Relaxed surfaces of PbYIO6 (P-31c)

Miller indices refer to the conventional cell with roughly a = 5.7 Å, c = 10.2 Å. A slab's termination, or an adsorbate's site, needn't be the most stable one. Unless it was free, the lattice is the bulk crystal's, which may come from another functional.

A (10-11) slab (12 I, 72 O, 12 Pb and 12 Y atoms), relaxed in r2SCAN+rVV10 with the first 42 atoms held:
108
Lattice="11.2784 0 0 2.8196 11.0631 0 0 0 28.5164" pbc="T T F"
O 1.554 2.813 12.032
O 7.193 2.813 12.032
Pb 2.82 6.751 12.067
Pb 8.459 6.751 12.067
O 4.085 10.69 12.102
O 9.724 10.69 12.102
I 5.639 3.806 12.432
I 11.278 3.806 12.432
O 4.931 8.127 12.474
O 10.57 8.127 12.474
O 4.085 4.729 12.975
O 9.724 4.729 12.975
O 4.794 2.271 13.133
O 10.433 2.271 13.133
O 6.348 10.043 13.416
O 11.987 10.043 13.416
Y 2.82 3.087 13.893
Y 8.459 3.087 13.893
O 6.485 4.187 14.076
O 12.124 4.187 14.076
Pb 5.639 0.142 14.258
Pb 11.278 0.142 14.258
O 1.974 7.16 14.441
O 7.613 7.16 14.441
Y 5.639 8.26 14.623
Y 11.278 8.26 14.623
O 2.111 1.304 15.1
O 7.75 1.304 15.1
O 3.665 9.076 15.383
O 9.304 9.076 15.383
O 4.374 6.618 15.542
O 10.013 6.618 15.542
O 3.528 3.22 16.043
O 9.167 3.22 16.043
I 2.82 7.541 16.084
I 8.459 7.541 16.084
O 4.374 0.657 16.414
O 10.013 0.657 16.414
Pb 5.639 4.596 16.449
Pb 11.278 4.596 16.449
O 6.905 8.534 16.484
O 12.544 8.534 16.484
O 4.266 4.804 7.678
I 2.783 5.862 7.884
O 9.138 10.059 7.931
I 8.335 5.524 8.047
O 9.909 4.289 8.141
Pb 11.257 8.946 8.138
O 12.907 10.12 8.201
O 6.465 0.284 8.337
O 12.134 6.984 8.281
O 6.845 6.63 8.403
O 1.756 4.503 8.547
O 7.391 4.155 8.835
Pb 9.554 2.043 9.236
O 0.393 1.234 9.44
O 9.236 6.465 9.404
Y 5.534 5.293 9.538
Y 11.192 5.389 9.532
O 3.447 6.553 9.451
Pb 2.365 2.083 9.948
Y 2.843 10.262 10.028
O 10.373 9.216 10.14
O 4.845 9.28 10.064
Y 8.476 10.477 10.267
O 4.878 3.506 10.741
O 10.556 3.538 10.727
O 3.645 0.189 10.935
O 9.334 0.096 10.978
O 12.807 8.698 11.158
O 7.252 8.826 11.194
O 6.328 5.424 11.67
O 12.012 5.365 11.655
I 5.622 9.696 11.688
I 11.311 9.696 11.734
I 2.836 1.651 16.829
I 8.426 1.651 16.782
O 2.131 5.923 16.846
O 7.725 5.983 16.862
O 1.207 2.521 17.323
O 6.93 2.649 17.359
O 7.584 0.188 17.538
O 1.994 0.095 17.581
O 3.581 7.841 17.775
O 9.181 7.809 17.79
Y 11.261 0.87 18.25
O 9.364 2.131 18.377
Y 5.616 1.085 18.488
O 3.614 2.068 18.453
Pb 6.094 9.264 18.569
Y 8.545 5.958 18.985
Y 2.925 6.054 18.979
O 5.012 4.794 19.065
O 10.501 4.882 19.112
O 8.066 10.114 19.076
Pb 10.183 9.304 19.281
O 12.347 7.192 19.681
O 6.703 6.844 19.969
O 1.614 4.718 20.113
O 10.453 0 20.18
O 7.603 4.363 20.235
O 6.83 1.227 20.316
Pb 8.48 2.402 20.378
O 9.828 7.058 20.375
I 11.402 5.823 20.47
O 10.599 1.289 20.585
I 5.675 5.485 20.632
O 4.192 6.544 20.838

A (10-12) slab (6 I, 36 O, 6 Pb and 6 Y atoms), relaxed in r2SCAN+rVV10 with the first 18 atoms held:
54
Lattice="5.6392 0 0 0 13.9264 0 0 0 24.8073" pbc="T T F"
O 1.554 13.85 11.131
O 3.528 9.776 11.239
O 4.794 6.717 11.304
O 0.708 2.473 11.585
I 0 0.74 11.823
Y 2.82 7.703 11.823
O 4.794 12.989 12.006
O 1.554 5.856 12.179
Pb 2.82 3.651 12.404
Pb 0 10.614 12.404
O 4.085 1.446 12.629
O 0.846 8.239 12.801
I 0 6.562 12.984
Y 2.82 13.525 12.984
O 4.931 4.829 13.223
O 0.846 0.585 13.503
O 2.111 11.452 13.568
O 4.085 7.378 13.676
O 2.671 5.774 7.567
O 4.166 3.506 7.714
O 1.869 9.922 7.873
O 0.708 13.016 7.974
O 1.715 2.707 8.19
Y 0.037 11.151 8.378
I 2.675 4.253 8.484
O 4.358 9.184 8.75
Pb 2.461 13.807 8.821
Pb 0.162 7.068 9.054
O 3.57 11.609 9.193
Y 5.487 2.964 9.451
O 1.154 4.818 9.478
I 2.791 9.911 9.47
O 2.078 8.124 9.797
O 4.926 0.953 10.117
O 3.625 4.199 10.084
O 1.237 10.706 10.225
O 4.402 10.522 14.582
O 2.014 3.103 14.723
O 0.713 6.349 14.69
O 3.562 13.104 15.01
O 4.485 2.484 15.329
I 2.849 11.317 15.338
Y 0.152 4.338 15.356
O 2.069 9.619 15.614
Pb 5.477 0.234 15.753
Pb 3.178 7.421 15.986
O 1.281 12.044 16.057
I 2.964 3.048 16.323
Y 5.603 10.077 16.429
O 3.925 4.595 16.618
O 4.931 8.212 16.833
O 3.77 11.306 16.934
O 1.473 3.796 17.093
O 2.968 1.528 17.24

A (11-24) slab (12 I, 72 O, 12 Pb and 12 Y atoms), relaxed in r2SCAN+rVV10 with the first 64 atoms held:
108
Lattice="9.7673 0 0 0 15.0248 0 0 0 28.8257" pbc="T T F"
Y 1.628 0.477 11.619
I 8.139 0.477 11.619
Pb 0 4.233 11.619
O 6.591 6.334 11.584
I 1.628 7.989 11.619
Y 8.139 7.989 11.619
Pb 0 11.745 11.619
O 3.177 13.846 11.584
O 3.177 2.132 11.653
O 6.591 9.645 11.653
O 2.934 6.649 11.861
O 6.833 14.162 11.861
O 0.242 6.752 11.952
O 9.525 14.264 11.952
O 4.641 3.831 13.148
O 5.126 11.343 13.148
O 1.95 3.933 13.239
O 7.818 11.446 13.239
O 8.06 0.938 13.447
O 1.707 8.45 13.447
I 3.256 2.593 13.481
Y 6.512 2.593 13.481
O 8.06 4.249 13.516
Pb 4.884 6.35 13.481
Y 3.256 10.106 13.481
I 6.512 10.106 13.481
O 1.707 11.761 13.516
Pb 4.884 13.862 13.481
O 1.95 1.253 13.724
O 7.818 8.766 13.724
O 4.641 1.356 13.815
O 5.126 8.869 13.815
O 9.525 5.947 15.011
O 0.242 13.459 15.011
O 6.833 6.05 15.102
O 2.934 13.562 15.102
Pb 0 0.954 15.344
O 3.177 3.055 15.31
Y 1.628 4.71 15.344
I 8.139 4.71 15.344
Pb 0 8.466 15.344
O 6.591 10.567 15.31
I 1.628 12.222 15.344
Y 8.139 12.222 15.344
O 3.177 6.365 15.379
O 6.591 13.878 15.379
O 6.833 3.37 15.587
O 2.934 10.882 15.587
O 9.525 3.473 15.678
O 0.242 10.985 15.678
O 5.126 0.551 16.874
O 4.641 8.064 16.874
O 7.818 0.654 16.965
O 1.95 8.167 16.965
O 1.707 0.969 17.242
Pb 4.884 3.07 17.207
O 8.06 5.171 17.172
I 3.256 6.826 17.207
Y 6.512 6.826 17.207
O 8.06 8.482 17.242
Pb 4.884 10.583 17.207
O 1.707 12.683 17.172
Y 3.256 14.339 17.207
I 6.512 14.339 17.207
O 2.595 3.704 9.019
O 7.173 11.216 9.019
O 4.792 7.07 9.123
O 4.975 14.582 9.123
O 2.58 0.339 9.616
O 7.187 7.851 9.616
Pb 4.318 2.264 9.683
I 6.268 6.135 9.725
Pb 5.45 9.776 9.683
I 3.5 13.648 9.725
O 8.123 0.014 9.83
O 1.454 4.18 9.834
Y 3.002 5.753 9.789
O 1.644 7.527 9.83
O 8.313 11.692 9.834
Y 6.765 13.265 9.789
O 5.005 4.754 10.178
O 4.763 12.266 10.178
O 9.555 1.742 11.379
O 6.85 1.84 11.4
O 0.212 9.254 11.379
O 2.918 9.352 11.4
O 1.966 5.464 17.426
O 4.672 5.562 17.447
O 7.801 12.976 17.426
O 5.096 13.074 17.447
O 0.121 2.549 18.648
O 9.646 10.062 18.648
Y 7.886 1.55 19.037
O 6.338 3.124 18.991
O 3.239 7.289 18.996
Y 1.882 9.063 19.037
O 3.429 10.636 18.991
O 6.528 14.801 18.996
I 1.384 1.168 19.101
Pb 9.201 5.039 19.143
I 8.383 8.68 19.101
Pb 0.566 12.552 19.143
O 7.464 6.965 19.21
O 2.303 14.477 19.21
O 9.676 0.234 19.703
O 0.091 7.746 19.703
O 7.478 3.599 19.807
O 2.289 11.112 19.807

A (10-12) slab (10 I, 60 O, 10 Pb and 10 Y atoms), relaxed in r2SCAN+rVV10 with the first 34 atoms held:
90
Lattice="5.6392 0 0 0 13.9264 0 0 0 31.7696" pbc="T T F"
O 4.085 1.446 12.629
O 0.846 8.239 12.801
I 0 6.562 12.984
Y 2.82 13.525 12.984
O 4.931 4.829 13.223
O 0.846 0.585 13.503
O 2.111 11.452 13.568
O 4.085 7.378 13.676
O 4.374 10.425 14.612
O 0.708 6.351 14.72
O 1.974 3.292 14.785
O 3.528 12.974 15.066
Y 0 4.278 15.305
I 2.82 11.241 15.305
O 1.974 9.564 15.487
O 4.374 2.431 15.66
Pb 0 0.226 15.885
Pb 2.82 7.189 15.885
O 1.266 11.947 16.11
O 3.665 4.813 16.283
I 2.82 3.136 16.465
Y 0 10.1 16.465
O 2.111 1.404 16.704
O 4.931 8.027 17.049
O 3.665 11.086 16.984
O 1.266 3.953 17.157
O 1.554 7 18.093
O 3.528 2.926 18.201
O 4.794 13.793 18.266
O 0.708 9.549 18.547
Y 2.82 0.853 18.786
I 0 7.816 18.786
O 4.794 6.139 18.968
O 1.554 12.932 19.141
O 2.505 5.768 7.606
O 4.067 3.539 7.697
O 1.628 9.719 7.82
O 0.563 12.915 7.951
O 1.615 2.699 8.153
Y 5.498 11.047 8.31
I 2.569 4.234 8.502
O 4.177 9.093 8.63
Pb 2.318 13.706 8.785
Pb 0.129 6.991 8.994
O 3.358 11.506 9.027
Y 5.385 2.914 9.415
I 2.622 9.792 9.374
O 1.05 4.761 9.523
O 1.988 8.018 9.825
O 4.89 0.887 10.11
O 3.527 4.137 10.094
O 1.066 10.598 10.15
O 3.391 9.754 11.108
O 1.536 13.776 11.127
O 4.828 6.758 11.271
O 0.713 2.436 11.495
I 5.624 0.716 11.81
Y 2.825 7.732 11.878
O 4.791 12.958 12.045
O 1.572 5.864 12.218
Pb 2.691 3.621 12.447
Pb 5.639 10.617 12.362
Pb 2.948 10.757 19.323
Pb 0.001 3.76 19.408
O 4.067 8.514 19.552
O 0.848 1.419 19.725
Y 2.815 6.645 19.892
I 0.015 13.661 19.959
O 4.926 11.941 20.274
O 0.812 7.62 20.499
O 4.103 0.601 20.642
O 2.248 4.624 20.662
O 4.573 3.78 21.62
O 2.112 10.241 21.675
O 0.749 13.49 21.659
O 3.652 6.36 21.944
O 4.589 9.616 22.247
I 3.018 4.586 22.395
Y 0.254 11.464 22.354
O 2.282 2.872 22.743
Pb 5.51 7.386 22.775
Pb 3.321 0.672 22.985
O 1.462 5.284 23.14
I 3.07 10.144 23.267
Y 0.141 3.331 23.46
O 4.024 11.678 23.617
O 5.076 1.462 23.818
O 4.011 4.659 23.95
O 1.573 10.839 24.072
O 3.134 8.61 24.164
